Relaxed structures from a DFT study of B substituting for Si at the coincidence interface of C54 TiSi2(001) with two sheets of graphene

They can include metastable forms and reference structures, such as a clean host or a free molecule. Learned potentials proposed many of the starting structures, and made any amorphous part.

A periodic cell (BSi63Ti32), relaxed in r2SCAN+rVV10:
96
Lattice="9.5415 0 0 4.7707 8.214 8.507 4.7707 -8.214 8.507" pbc="T T T"
Ti 5.797 -1.344 2.222
Ti 10.575 -1.337 2.218
Si 3.409 -0.02 2.236
Si 8.187 -0.003 2.219
Si 5.8 1.433 2.224
Si 10.575 1.43 2.232
Ti 6.989 -3.397 4.348
Si 9.377 -2.063 4.343
Si 6.993 -0.624 4.342
Ti 4.609 0.713 4.349
Ti 11.74 -3.372 4.441
Si 4.613 -2.062 4.359
Si 11.737 -0.656 4.391
Ti 9.378 0.71 4.358
Si 6.995 2.044 4.351
Si 11.764 2.035 4.353
Si 4.607 3.479 4.356
Si 9.384 3.488 4.359
Si 13.115 -4.223 6.387
Ti 5.829 -5.455 6.476
Ti 10.59 -5.432 6.489
Si 8.233 -4.077 6.469
Si 5.817 -2.677 6.478
Ti 12.962 -1.396 6.493
Ti 8.157 -1.329 6.469
Si 5.792 -0.005 6.474
Si 10.568 -0.041 6.478
Si 8.189 1.435 6.481
Si 12.956 1.42 6.474
Ti 10.574 2.748 6.48
Ti 5.802 2.759 6.477
Si 8.194 4.096 6.482
Si 12.958 4.093 6.477
Si 5.806 5.536 6.481
Si 10.576 5.534 6.481
B 11.495 -3.295 7.147
Ti 7 -7.503 8.609
Ti 11.77 -7.486 8.599
Si 9.374 -6.164 8.606
Si 14.168 -6.175 8.611
Si 7.012 -4.724 8.6
Ti 9.437 -3.378 8.57
Ti 14.14 -3.395 8.602
Si 6.998 -2.067 8.607
Si 9.387 -0.655 8.581
Si 14.151 -0.628 8.605
Ti 6.996 0.703 8.602
Ti 11.769 0.716 8.598
Si 9.385 2.032 8.604
Si 14.149 2.044 8.604
Si 6.994 3.484 8.607
Si 11.773 3.483 8.6
Ti 9.379 4.826 8.615
Ti 14.153 4.82 8.608
Si 7 6.15 8.61
Si 11.769 6.155 8.604
Si 9.379 7.601 8.61
Si 14.152 7.588 8.602
Si 11.738 -4.79 8.668
Si 11.756 -1.95 8.654
Ti 8.186 -5.459 10.738
Ti 12.965 -5.445 10.739
Si 10.566 -4.097 10.734
Si 15.35 -4.117 10.724
Si 8.2 -2.683 10.716
Si 12.946 -2.679 10.727
Ti 10.569 -1.338 10.746
Ti 15.346 -1.347 10.731
Si 8.196 -0.014 10.728
Si 12.966 0 10.734
Si 10.582 1.433 10.733
Si 15.35 1.437 10.732
Ti 8.19 2.752 10.721
Ti 12.973 2.774 10.741
Si 10.593 4.108 10.71
Si 15.36 4.11 10.747
Si 12.976 5.555 10.745
Si 8.172 5.525 10.764
Si 9.42 3.47 12.804
Ti 11.769 -3.395 12.863
Ti 16.541 -3.392 12.854
Si 9.382 -2.07 12.861
Si 14.154 -2.064 12.859
Si 11.774 -0.618 12.863
Si 16.54 -0.621 12.858
Ti 9.387 0.712 12.859
Ti 14.16 0.712 12.86
Si 11.783 2.036 12.857
Si 16.542 2.05 12.861
Si 14.166 3.518 12.883
Ti 17.731 -1.35 14.984
Ti 12.963 -1.343 14.988
Si 10.583 -0.015 14.986
Si 15.348 -0.015 14.986
Si 12.972 1.436 14.987
Si 17.742 1.416 14.988

A periodic cell (BSi63Ti32), relaxed in r2SCAN+rVV10:
96
Lattice="9.5415 0 0 4.7707 8.214 8.507 4.7707 -8.214 8.507" pbc="T T T"
Ti 7.16 -0.003 0.004
Ti 10.727 -2.067 2.146
Si 3.576 -0.727 2.123
Si 8.354 -0.731 2.135
Si 5.963 0.716 2.126
Si 10.731 0.711 2.127
Ti 3.575 2.043 2.121
Ti 8.348 2.047 2.126
Si 4.77 2.77 4.249
Ti 7.155 -4.105 4.257
Ti 11.904 -4.087 4.313
Si 4.771 -2.777 4.254
Si 2.391 -1.325 4.251
Si 7.166 -1.347 4.263
Ti 4.774 -0.001 4.252
Ti 9.546 -0.008 4.263
Si 2.384 1.329 4.251
Si 7.16 1.327 4.254
Si 9.542 2.771 4.253
Si 9.636 -2.813 4.388
Ti 5.962 -6.159 6.377
Ti 10.733 -6.122 6.378
Si 8.384 -4.795 6.353
Si 13.085 -4.796 6.404
Si 5.961 -3.392 6.38
B 10.73 -3.384 6.379
Ti 3.571 -2.071 6.361
Ti 8.352 -2.071 6.394
Si 10.733 -0.841 6.379
Si 5.963 -0.719 6.379
Si 8.352 0.707 6.384
Si 13.111 0.707 6.375
Ti 5.962 2.047 6.377
Ti 10.732 2.039 6.377
Si 8.35 3.382 6.379
Si 13.117 3.381 6.379
Si 5.961 4.825 6.379
Si 10.732 4.83 6.38
Ti 3.577 6.156 6.378
Ti 8.347 6.156 6.377
Ti 9.562 -4.087 8.448
Si 11.831 -2.813 8.369
Ti 7.159 -8.209 8.505
Si 4.772 -6.876 8.505
Si 9.548 -6.873 8.498
Si 7.17 -5.437 8.494
Si 11.928 -5.448 8.518
Ti 4.769 -4.105 8.504
Si 7.154 -2.777 8.503
Si 9.531 -1.325 8.507
Si 14.297 -1.347 8.495
Ti 7.15 -0.001 8.509
Ti 11.919 -0.008 8.497
Si 9.542 1.329 8.506
Si 14.307 1.327 8.503
Si 7.152 2.77 8.51
Si 11.921 2.771 8.506
Ti 9.538 4.109 8.512
Ti 14.311 4.106 8.513
Si 7.155 5.441 8.514
Si 11.935 5.429 8.516
Si 9.543 6.879 8.507
Si 14.314 6.878 8.512
Si 5.965 -4.832 10.627
Si 10.726 -4.829 10.618
Si 8.354 -3.399 10.615
Si 13.094 -3.377 10.603
Ti 5.961 -2.061 10.624
Ti 10.737 -2.067 10.609
Si 8.35 -0.727 10.634
Si 13.113 -0.731 10.622
Si 10.733 0.711 10.632
Si 15.5 0.716 10.633
Ti 8.348 2.043 10.634
Ti 13.117 2.047 10.629
Si 5.971 3.385 10.646
Si 10.732 3.382 10.638
Ti 10.733 6.152 10.638
Si 8.339 4.816 10.651
Si 13.14 4.837 10.663
Si 9.542 -2.773 12.749
Si 14.302 -2.785 12.747
Si 14.306 2.766 12.747
Ti 7.157 -4.106 12.756
Ti 11.925 -4.108 12.754
Si 11.92 -1.336 12.754
Si 16.691 -1.335 12.758
Ti 9.536 0.005 12.763
Ti 14.306 -0.004 12.756
Si 11.924 1.338 12.759
Si 16.689 1.34 12.766
Si 9.522 2.777 12.772
Si 10.734 -0.72 14.886
Si 15.505 -0.712 14.886
Si 13.121 0.725 14.884
Si 17.884 0.724 14.889

A periodic cell (BC48Si41Ti21), relaxed in r2SCAN+rVV10 with the first 33 atoms held:
111
Lattice="7.103 4.1253 0 -7.1453 4.1253 0 0.7723 -0.3913 22.6461" pbc="T T T"
C 6.3 3.184 16.144
C 0.373 1.12 16.191
C 2.747 1.121 16.25
C -0.817 1.809 16.179
C 1.558 1.809 16.234
C 3.932 1.809 16.219
C -0.826 3.184 16.191
C 1.55 3.184 16.238
C 3.924 3.184 16.204
C -2.015 3.872 16.206
C 0.36 3.873 16.208
C 2.735 3.872 16.236
C 5.109 3.873 16.162
C 7.485 3.872 16.178
C -2.023 5.246 16.186
C 0.351 5.247 16.192
C 5.1 5.247 16.18
C -0.837 5.934 16.155
C 1.536 5.935 16.239
C 3.912 5.934 16.238
C 1.527 7.309 16.238
C -3.199 3.184 16.254
C -4.39 3.873 16.267
C 2.726 5.246 16.253
Ti 2.7 6.632 19.547
Si 2.602 1.173 19.602
Ti 0.351 2.51 19.553
Ti 5.094 2.506 19.554
Si -1.908 3.836 19.601
Si 2.838 3.839 19.601
Si 7.571 3.85 19.591
Si 0.211 5.307 19.597
Si 4.976 5.291 19.595
Ti 0.769 0.835 1.187
Si -1.571 2.215 1.194
Si 3.173 2.217 1.192
Si -4.032 3.579 1.189
Si 0.714 3.58 1.192
Si 5.469 3.577 1.198
Ti -1.626 4.96 1.19
Ti 3.122 4.963 1.194
Si 0.778 6.347 1.194
Si -0.452 1.501 3.319
Ti -2.801 2.895 3.305
Ti 1.946 2.912 3.313
Si -5.152 4.293 3.313
Si -0.401 4.3 3.321
Si 4.349 4.297 3.318
Si -2.849 5.628 3.313
Si 1.895 5.638 3.324
Ti -0.449 7.021 3.325
Si 1.909 1.52 5.41
Ti -0.438 2.896 5.431
Ti 4.325 2.902 5.428
Si -2.754 4.282 5.418
Si 1.947 4.314 5.478
Si 6.702 4.282 5.472
Si -0.456 5.633 5.489
Si 4.257 5.623 5.454
Ti 1.916 7.033 5.457
Si 3.055 3.429 7.524
Ti -3.989 4.973 7.522
Si 0.743 2.203 7.558
Si -3.902 2.381 7.57
Si -1.611 3.538 7.602
Ti 5.464 4.915 7.617
Si -1.672 6.313 7.558
Si 0.753 7.748 7.592
Ti 0.756 4.989 7.689
B -0.579 7.166 9.032
Si 3.109 4.954 9.357
Si 0.673 3.405 9.648
Ti 0.749 0.822 9.742
Si 3.202 2.132 9.731
Ti -1.606 4.99 9.715
Si -1.561 2.276 9.751
Si -4.032 3.796 9.778
Ti 5.14 3.886 10.606
C 6.482 4.431 12.586
C -1.849 6.487 12.565
C -0.65 7.174 12.586
C 0.572 0.995 12.743
C -0.646 4.423 12.739
C -1.843 5.103 12.669
C 5.281 5.121 12.734
C -0.64 3.052 12.837
C 4.104 3.055 12.752
C 4.099 4.429 12.849
C 0.542 5.117 12.822
C 0.538 6.488 12.766
C -1.827 2.37 12.864
C 0.553 2.365 12.86
C 2.924 2.364 12.926
C -5.396 4.429 12.909
C -3.018 4.427 12.903
C 1.71 7.175 12.947
C -3.01 3.056 12.997
C 1.736 3.052 12.968
C 1.724 4.431 12.979
C -4.209 5.119 12.967
C 2.909 5.119 13.016
C 2.901 6.491 13.052
Si 1.554 1.842 21.713
Si -0.859 3.171 21.713
Si 3.888 3.175 21.714
Ti -3.227 4.57 21.667
Ti 1.523 4.572 21.665
Ti 6.273 4.568 21.676
Si -0.841 5.967 21.713
Si 3.909 5.962 21.707
Si 1.489 7.301 21.706

A periodic cell (BC48Si41Ti21), relaxed in r2SCAN+rVV10 with the first 33 atoms held:
111
Lattice="7.103 4.1253 0 -7.1453 4.1253 0 0.7723 -0.3913 22.6461" pbc="T T T"
C 6.3 3.184 16.144
C 0.373 1.12 16.191
C 2.747 1.121 16.25
C -0.817 1.809 16.179
C 1.558 1.809 16.234
C 3.932 1.809 16.219
C -0.826 3.184 16.191
C 1.55 3.184 16.238
C 3.924 3.184 16.204
C -2.015 3.872 16.206
C 0.36 3.873 16.208
C 2.735 3.872 16.236
C 5.109 3.873 16.162
C 7.485 3.872 16.178
C -2.023 5.246 16.186
C 0.351 5.247 16.192
C 5.1 5.247 16.18
C -0.837 5.934 16.155
C 1.536 5.935 16.239
C 3.912 5.934 16.238
C 1.527 7.309 16.238
C -3.199 3.184 16.254
C -4.39 3.873 16.267
C 2.726 5.246 16.253
Ti 2.7 6.632 19.547
Si 2.602 1.173 19.602
Ti 0.351 2.51 19.553
Ti 5.094 2.506 19.554
Si -1.908 3.836 19.601
Si 2.838 3.839 19.601
Si 7.571 3.85 19.591
Si 0.211 5.307 19.597
Si 4.976 5.291 19.595
Ti 0.773 0.835 1.187
Si -1.572 2.219 1.187
Si 3.174 2.224 1.192
Si -4.032 3.577 1.185
Si 0.72 3.58 1.196
Si 5.469 3.578 1.197
Ti -1.627 4.963 1.188
Ti 3.123 4.965 1.189
Si 0.775 6.351 1.193
Si -0.454 1.497 3.303
Ti -2.797 2.9 3.304
Ti 1.946 2.902 3.324
Si -5.143 4.297 3.314
Si -0.404 4.307 3.311
Si 4.348 4.303 3.311
Si -2.852 5.63 3.307
Si 1.897 5.64 3.313
Ti -0.45 7.03 3.331
Ti -0.415 2.888 5.394
Ti 4.333 2.909 5.415
Si -2.795 4.285 5.425
Ti 1.916 7.026 5.445
Si 1.939 1.496 5.451
Si 1.959 4.321 5.452
Si 6.695 4.306 5.478
Si -0.456 5.649 5.487
Si 4.284 5.636 5.464
Si -1.471 3.722 7.418
Si 3.066 3.416 7.495
Si -1.715 6.324 7.542
Si 3.096 6.351 7.519
Si 0.748 2.271 7.554
Si -6.302 3.722 7.567
Ti -3.976 4.908 7.651
Ti 0.772 5.015 7.707
Ti 5.478 4.987 7.669
B -2.796 3.132 8.781
Si 3.02 4.796 9.414
Si -0.355 6.946 9.397
Ti 0.744 0.972 9.708
Si 3.146 2.266 9.717
Si 0.587 3.451 9.653
Ti -1.783 4.883 9.686
Si -1.552 2.131 9.971
Ti 4.993 3.899 10.822
C -2.043 5.104 12.691
C -2.055 6.49 12.7
C -0.864 7.176 12.745
C 0.354 1 12.79
C 3.896 3.054 12.84
C -5.605 4.43 12.752
C -3.231 4.423 12.767
C -0.854 4.426 12.838
C 6.267 4.429 12.798
C -4.422 5.121 12.782
C 0.33 6.484 12.803
C 1.508 7.175 12.819
C -2.035 2.376 12.945
C 0.344 2.366 12.944
C 2.709 2.362 12.886
C -3.224 3.059 12.912
C 0.333 5.118 12.9
C 5.075 5.119 12.921
C 2.692 6.493 12.949
C -0.85 3.057 12.953
C 1.528 3.051 12.994
C 1.517 4.431 13.022
C 3.889 4.429 12.963
C 2.696 5.123 13.025
Si 1.556 1.844 21.714
Si -0.859 3.173 21.713
Si 3.888 3.176 21.714
Ti -3.225 4.571 21.665
Ti 1.523 4.572 21.668
Ti 6.274 4.57 21.674
Si -0.842 5.967 21.713
Si 3.91 5.964 21.705
Si 1.492 7.304 21.704

A periodic cell (BC48Si41Ti21), relaxed in r2SCAN+rVV10 with the first 33 atoms held:
111
Lattice="7.103 4.1253 0 -7.1453 4.1253 0 0.7723 -0.3913 22.6461" pbc="T T T"
C 6.3 3.184 16.144
C 0.373 1.12 16.191
C 2.747 1.121 16.25
C -0.817 1.809 16.179
C 1.558 1.809 16.234
C 3.932 1.809 16.219
C -0.826 3.184 16.191
C 1.55 3.184 16.238
C 3.924 3.184 16.204
C -2.015 3.872 16.206
C 0.36 3.873 16.208
C 2.735 3.872 16.236
C 5.109 3.873 16.162
C 7.485 3.872 16.178
C -2.023 5.246 16.186
C 0.351 5.247 16.192
C 5.1 5.247 16.18
C -0.837 5.934 16.155
C 1.536 5.935 16.239
C 3.912 5.934 16.238
C 1.527 7.309 16.238
C -3.199 3.184 16.254
C -4.39 3.873 16.267
C 2.726 5.246 16.253
Ti 2.7 6.632 19.547
Si 2.602 1.173 19.602
Ti 0.351 2.51 19.553
Ti 5.094 2.506 19.554
Si -1.908 3.836 19.601
Si 2.838 3.839 19.601
Si 7.571 3.85 19.591
Si 0.211 5.307 19.597
Si 4.976 5.291 19.595
Ti 0.772 0.832 1.176
Si -1.569 2.213 1.18
Si 3.166 2.221 1.179
Si -4.025 3.574 1.176
Si 0.714 3.582 1.182
Si 5.473 3.576 1.192
Ti -1.625 4.96 1.18
Ti 3.124 4.961 1.188
Si 0.779 6.343 1.188
Si -0.449 1.492 3.292
Ti -2.799 2.888 3.286
Ti 1.94 2.909 3.298
Si -5.151 4.272 3.29
Si -0.404 4.303 3.301
Si 4.349 4.292 3.314
Si -2.849 5.65 3.285
Si 1.894 5.628 3.318
Ti -0.449 7.018 3.322
Si -2.781 4.316 5.35
Si 1.923 1.49 5.366
Ti -0.429 2.888 5.381
Ti 4.322 2.895 5.43
Si 4.262 5.609 5.446
Ti 1.924 7.023 5.445
Si 1.965 4.312 5.479
Si 6.692 4.291 5.461
Si -0.446 5.62 5.497
Si -1.716 3.559 7.44
Si 0.865 2.262 7.48
Si -6.313 3.695 7.545
Ti -3.981 4.972 7.516
Si -3.905 2.385 7.58
Si 3.085 3.441 7.572
Ti 5.502 4.991 7.644
Si -1.667 6.303 7.552
Ti 0.72 4.912 7.719
B -0.341 3.029 8.948
Si 3.073 4.955 9.382
Si -0.212 6.859 9.453
Ti 0.686 1.025 9.683
Ti -1.691 4.805 9.659
Si 3.201 2.05 9.804
Si -4.154 3.736 9.777
Si -1.824 2.145 9.969
Ti 5.027 3.858 10.775
C 0.403 0.999 12.824
C -0.816 4.43 12.804
C 6.31 4.434 12.762
C -2.011 5.111 12.833
C 0.375 5.122 12.831
C -2.016 6.492 12.775
C 0.372 6.493 12.843
C -0.823 7.18 12.76
C 0.386 2.372 12.858
C -0.809 3.059 12.876
C 1.568 3.059 12.935
C 3.937 3.059 12.885
C 1.558 4.436 12.938
C 3.93 4.436 12.944
C 5.116 5.126 12.883
C -1.993 2.38 12.972
C 2.751 2.368 12.982
C -5.565 4.435 12.979
C -3.187 4.434 13.027
C -4.381 5.125 13.043
C 2.736 5.127 13.025
C 1.544 7.181 13.001
C -3.178 3.062 13.09
C 2.732 6.497 13.092
Si 1.553 1.843 21.708
Si -0.858 3.171 21.707
Si 3.89 3.177 21.709
Ti -3.227 4.568 21.663
Ti 1.522 4.571 21.66
Ti 6.274 4.566 21.67
Si -0.843 5.966 21.709
Si 3.907 5.958 21.701
Si 1.489 7.298 21.701

A periodic cell (BC48Si41Ti21), relaxed in r2SCAN+rVV10 with the first 33 atoms held:
111
Lattice="7.103 4.1253 0 -7.1453 4.1253 0 0.7723 -0.3913 22.6461" pbc="T T T"
C 6.3 3.184 16.144
C 0.373 1.12 16.191
C 2.747 1.121 16.25
C -0.817 1.809 16.179
C 1.558 1.809 16.234
C 3.932 1.809 16.219
C -0.826 3.184 16.191
C 1.55 3.184 16.238
C 3.924 3.184 16.204
C -2.015 3.872 16.206
C 0.36 3.873 16.208
C 2.735 3.872 16.236
C 5.109 3.873 16.162
C 7.485 3.872 16.178
C -2.023 5.246 16.186
C 0.351 5.247 16.192
C 5.1 5.247 16.18
C -0.837 5.934 16.155
C 1.536 5.935 16.239
C 3.912 5.934 16.238
C 1.527 7.309 16.238
C -3.199 3.184 16.254
C -4.39 3.873 16.267
C 2.726 5.246 16.253
Ti 2.7 6.632 19.547
Si 2.602 1.173 19.602
Ti 0.351 2.51 19.553
Ti 5.094 2.506 19.554
Si -1.908 3.836 19.601
Si 2.838 3.839 19.601
Si 7.571 3.85 19.591
Si 0.211 5.307 19.597
Si 4.976 5.291 19.595
Ti 0.778 0.832 1.192
Si -1.565 2.213 1.19
Si 3.185 2.215 1.187
Si -4.036 3.578 1.184
Si 0.711 3.585 1.188
Si 5.479 3.574 1.194
Ti -1.629 4.964 1.2
Ti 3.128 4.96 1.187
Si 0.78 6.346 1.187
Si -0.443 1.494 3.313
Ti -2.799 2.911 3.285
Ti 1.948 2.89 3.287
Si -5.142 4.281 3.331
Si -0.406 4.305 3.321
Si 4.331 4.261 3.313
Si 1.922 5.646 3.308
Si -2.849 5.651 3.347
Ti -0.44 7.019 3.322
Si 1.801 4.276 5.33
Si 4.439 5.65 5.321
Si 1.947 1.528 5.439
Ti -0.433 2.895 5.449
Si -2.771 4.282 5.437
Ti 4.284 2.946 5.523
Si 6.74 4.264 5.451
Si -0.481 5.654 5.493
Ti 1.969 6.986 5.486
B 3.131 4.925 6.705
Si 0.79 2.224 7.549
Si -6.286 3.71 7.547
Si -1.649 3.518 7.58
Ti 5.463 4.913 7.57
Ti -3.968 4.99 7.567
Ti 0.807 4.998 7.618
Si -1.66 6.3 7.625
Si -3.964 2.408 7.914
Si 3.302 3.504 8.153
Si -0.114 6.82 9.431
Si 0.707 3.435 9.59
Si -1.694 2.221 9.677
Ti -1.643 4.838 9.746
Ti 0.744 0.922 9.772
Si 3.154 1.974 9.929
Si -4.135 3.693 9.871
Ti 5.025 3.795 10.591
C 6.308 4.47 12.589
C 5.104 5.164 12.677
C -2.024 6.528 12.685
C -0.83 7.215 12.663
C 0.397 1.034 12.755
C -2.005 2.411 12.84
C 0.377 2.405 12.85
C -0.818 3.092 12.829
C 3.925 3.094 12.786
C -0.825 4.465 12.802
C 3.919 4.473 12.789
C -2.02 5.149 12.802
C 0.359 6.53 12.837
C 0.364 5.159 12.863
C 2.746 2.405 12.976
C -3.186 3.093 13.011
C 1.558 3.093 12.967
C -5.575 4.471 12.964
C -3.195 4.468 13.003
C 1.549 4.47 12.956
C -4.389 5.16 13.049
C 2.733 5.161 12.952
C 2.725 6.53 13.039
C 1.534 7.217 12.989
Si 1.555 1.839 21.713
Si -0.861 3.174 21.714
Si 3.886 3.172 21.711
Ti -3.227 4.568 21.666
Ti 1.524 4.571 21.663
Ti 6.273 4.567 21.675
Si -0.838 5.964 21.714
Si 3.913 5.963 21.703
Si 1.487 7.3 21.706

A periodic cell (C48Si42Ti21), relaxed in r2SCAN+rVV10 with the first 33 atoms held:
111
Lattice="7.103 4.1253 0 -7.1453 4.1253 0 0.7723 -0.3913 22.6461" pbc="T T T"
C 6.3 3.184 16.144
C 0.373 1.12 16.191
C 2.747 1.121 16.25
C -0.817 1.809 16.179
C 1.558 1.809 16.234
C 3.932 1.809 16.219
C -0.826 3.184 16.191
C 1.55 3.184 16.238
C 3.924 3.184 16.204
C -2.015 3.872 16.206
C 0.36 3.873 16.208
C 2.735 3.872 16.236
C 5.109 3.873 16.162
C 7.485 3.872 16.178
C -2.023 5.246 16.186
C 0.351 5.247 16.192
C 5.1 5.247 16.18
C -0.837 5.934 16.155
C 1.536 5.935 16.239
C 3.912 5.934 16.238
C 1.527 7.309 16.238
C -3.199 3.184 16.254
C -4.39 3.873 16.267
C 2.726 5.246 16.253
Ti 2.7 6.632 19.547
Si 2.602 1.173 19.602
Ti 0.351 2.51 19.553
Ti 5.094 2.506 19.554
Si -1.908 3.836 19.601
Si 2.838 3.839 19.601
Si 7.571 3.85 19.591
Si 0.211 5.307 19.597
Si 4.976 5.291 19.595
Ti 0.749 0.811 1.162
Si -1.599 2.19 1.171
Si 3.158 2.189 1.161
Si -4.053 3.555 1.163
Si 0.705 3.557 1.158
Si 5.446 3.556 1.168
Ti -1.651 4.936 1.161
Ti 3.104 4.938 1.158
Si 0.746 6.323 1.156
Si 1.879 5.625 3.249
Si -0.481 1.464 3.282
Ti -2.833 2.864 3.278
Ti 1.919 2.86 3.259
Si -0.444 4.228 3.26
Si -5.18 4.263 3.278
Si 4.311 4.26 3.277
Si -2.876 5.585 3.281
Ti -0.48 6.988 3.274
Si 1.883 4.298 5.322
Si -0.471 5.555 5.344
Si 1.902 1.474 5.398
Ti -0.474 2.847 5.402
Ti 4.27 2.863 5.368
Si -2.823 4.242 5.431
Si 6.675 4.244 5.41
Si 4.24 5.587 5.423
Ti 1.902 6.987 5.386
Si 2.904 3.68 7.398
Si -1.57 6.187 7.381
Si 0.765 2.214 7.528
Si 0.782 7.766 7.476
Si -1.706 3.408 7.555
Ti 5.463 4.824 7.592
Ti 0.648 4.923 7.556
Ti -3.996 5.021 7.596
Si 3.074 6.199 7.568
Si 4.232 2.972 9.131
Si -0.039 6.731 9.427
Si -4.126 3.269 9.629
Si 0.47 3.372 9.61
Ti -1.71 4.824 9.647
Ti 0.742 0.842 9.684
Si -1.676 2.164 9.76
Si -4.103 5.475 10.285
Ti 5.545 3.959 10.937
C -0.357 0.41 12.912
C 4.365 3.156 12.929
C -0.388 4.526 12.879
C -1.581 5.208 12.897
C 0.804 5.219 12.895
C -1.586 6.59 12.856
C 0.801 6.59 12.933
C -0.392 7.278 12.869
C -1.555 1.099 12.973
C 0.832 1.097 13.028
C -1.565 2.478 13.024
C 0.814 2.469 13.02
C -0.379 3.158 12.971
C 1.996 3.157 13.032
C 1.987 4.533 12.97
C 4.358 4.536 12.98
C 3.168 5.225 13.016
C -3.941 2.468 13.111
C 3.179 2.465 13.054
C -5.129 3.152 13.101
C -2.75 3.158 13.116
C -2.758 4.529 13.091
C -5.137 4.53 13.157
C -3.952 5.221 13.156
Ti -3.239 4.547 21.648
Ti 1.51 4.549 21.649
Si 1.537 1.817 21.698
Si -0.87 3.151 21.698
Si 3.878 3.151 21.697
Ti 6.259 4.548 21.66
Si -0.858 5.947 21.699
Si 3.893 5.943 21.692
Si 1.482 7.285 21.689

A periodic cell (BC48Si41Ti21), relaxed in r2SCAN+rVV10 with the first 33 atoms held:
111
Lattice="7.103 4.1253 0 -7.1453 4.1253 0 0.7723 -0.3913 22.6461" pbc="T T T"
C 6.3 3.184 16.144
C 0.373 1.12 16.191
C 2.747 1.121 16.25
C -0.817 1.809 16.179
C 1.558 1.809 16.234
C 3.932 1.809 16.219
C -0.826 3.184 16.191
C 1.55 3.184 16.238
C 3.924 3.184 16.204
C -2.015 3.872 16.206
C 0.36 3.873 16.208
C 2.735 3.872 16.236
C 5.109 3.873 16.162
C 7.485 3.872 16.178
C -2.023 5.246 16.186
C 0.351 5.247 16.192
C 5.1 5.247 16.18
C -0.837 5.934 16.155
C 1.536 5.935 16.239
C 3.912 5.934 16.238
C 1.527 7.309 16.238
C -3.199 3.184 16.254
C -4.39 3.873 16.267
C 2.726 5.246 16.253
Ti 2.7 6.632 19.547
Si 2.602 1.173 19.602
Ti 0.351 2.51 19.553
Ti 5.094 2.506 19.554
Si -1.908 3.836 19.601
Si 2.838 3.839 19.601
Si 7.571 3.85 19.591
Si 0.211 5.307 19.597
Si 4.976 5.291 19.595
Ti 0.775 0.828 1.192
Si -1.571 2.212 1.189
Si 3.181 2.21 1.185
Si -4.036 3.574 1.185
Si 0.708 3.579 1.184
Si 5.478 3.571 1.192
Ti -1.628 4.959 1.193
Ti 3.125 4.957 1.191
Si 0.787 6.338 1.189
Si -0.448 1.492 3.31
Ti -2.806 2.899 3.291
Ti 1.941 2.891 3.284
Si -5.144 4.279 3.333
Si -0.406 4.305 3.318
Si 4.329 4.259 3.314
Si -2.853 5.639 3.329
Si 1.91 5.618 3.33
Ti -0.438 7.013 3.315
Si 1.957 1.547 5.438
Ti -0.451 2.889 5.433
Si 1.832 4.222 5.389
Si -2.751 4.289 5.426
Si 6.725 4.261 5.44
Si 4.41 5.632 5.353
Ti 4.296 2.928 5.477
Si -0.481 5.648 5.495
Ti 1.973 6.99 5.49
B 3.172 4.794 6.782
Si 0.764 2.258 7.522
Si -6.307 3.729 7.518
Ti -3.981 4.955 7.539
Si -1.661 3.516 7.585
Ti 5.476 4.924 7.575
Ti 0.794 5.044 7.646
Si -1.765 6.345 7.629
Si -4.003 2.46 7.85
Si 3.126 4.396 8.856
Si -0.211 6.912 9.391
Si 0.704 3.47 9.585
Ti 0.834 0.969 9.709
Si -1.572 2.247 9.716
Si 3.244 2.088 9.783
Ti -1.649 4.866 9.753
Si -4.085 3.81 9.892
Ti 5.047 3.909 10.656
C 6.316 4.528 12.693
C -2.014 6.587 12.675
C -0.82 7.275 12.698
C 0.403 1.092 12.834
C 3.935 3.152 12.781
C -0.816 4.523 12.769
C 3.929 4.53 12.821
C -2.011 5.205 12.759
C 0.374 5.217 12.829
C 5.116 5.221 12.761
C 0.371 6.588 12.838
C -1.994 2.47 12.888
C 0.386 2.464 12.891
C -0.808 3.151 12.852
C 1.558 4.529 12.928
C 2.755 2.462 12.95
C -3.177 3.153 13.023
C 1.569 3.152 12.954
C -5.564 4.528 12.993
C -3.185 4.527 12.977
C -4.377 5.219 13.034
C 2.74 5.22 12.955
C 1.544 7.273 13.003
C 2.735 6.588 13.05
Si 1.554 1.836 21.714
Si -0.861 3.17 21.713
Si 3.885 3.169 21.711
Ti -3.229 4.565 21.665
Ti 1.522 4.567 21.661
Ti 6.272 4.564 21.674
Si -0.841 5.962 21.713
Si 3.911 5.959 21.705
Si 1.486 7.295 21.707
